Relaxed surfaces of ScAu2Ga (Cmcm)

Miller indices refer to the conventional cell with roughly a = 3.5 Å, b = 12.1 Å, c = 7.2 Å. A slab's termination, or an adsorbate's site, needn't be the most stable one. Unless it was free, the lattice is the bulk crystal's, which may come from another functional.

A (130) slab with H added as an adsorbate (16 Au, 8 Ga, 1 H and 8 Sc atoms), relaxed in RPBE with the first 16 atoms held:
33
Lattice="7.3664 0 0 0 7.9488 0 0 0 24.1639" pbc="T T F"
Ga 1.842 5.784 6.411
Au 0.346 0.21 6.532
Au 3.337 0.21 6.532
Sc 1.842 2.639 6.81
Ga 5.525 6.736 6.882
Sc 5.525 1.975 7.231
Au 4.033 4.549 7.349
Au 7.017 4.549 7.349
Ga 1.842 7.886 8.763
Au 0.353 2.262 9.249
Au 3.33 2.262 9.249
Sc 1.842 4.869 9.39
Au 4.064 6.755 9.673
Au 6.986 6.755 9.673
Sc 5.525 4.219 9.886
Ga 5.525 1.068 10.141
Ga 1.872 2.689 11.547
Sc 1.847 7.495 11.765
Au 0.401 4.937 12.003
Au 3.338 4.951 11.983
Sc 5.537 6.86 12.246
Au 7.015 1.528 12.395
Au 4.035 1.469 12.471
Ga 5.554 3.816 12.919
Au 0.383 7.143 14.277
Au 3.366 7.123 14.294
Sc 1.784 1.738 14.49
Ga 1.814 4.938 14.672
Sc 5.61 1.109 14.867
Au 3.962 3.5 15.087
Au 6.884 3.715 15.303
Ga 5.552 5.966 15.302
H 0.057 1.972 15.742

A (130) slab (16 Au, 8 Ga and 8 Sc atoms), relaxed in RPBE with the first 16 atoms held:
32
Lattice="7.3664 0 0 0 7.9488 0 0 0 24.1639" pbc="T T F"
Ga 1.842 5.784 6.411
Au 0.346 0.21 6.532
Au 3.337 0.21 6.532
Sc 1.842 2.639 6.81
Ga 5.525 6.736 6.882
Sc 5.525 1.975 7.231
Au 4.033 4.549 7.349
Au 7.017 4.549 7.349
Ga 1.842 7.886 8.763
Au 0.353 2.262 9.249
Au 3.33 2.262 9.249
Sc 1.842 4.869 9.39
Au 4.064 6.755 9.673
Au 6.986 6.755 9.673
Sc 5.525 4.219 9.886
Ga 5.525 1.068 10.141
Ga 1.84 2.697 11.525
Sc 1.841 7.498 11.777
Au 0.38 4.961 11.993
Au 3.302 4.959 11.992
Sc 5.524 6.846 12.271
Au 4.037 1.506 12.418
Au 7.01 1.507 12.419
Ga 5.524 3.839 12.905
Au 0.345 7.16 14.31
Au 3.333 7.158 14.31
Sc 1.839 1.785 14.437
Ga 1.839 4.969 14.756
Sc 5.524 1.121 14.858
Au 7.019 3.548 15.137
Au 4.026 3.551 15.128
Ga 5.523 5.93 15.261
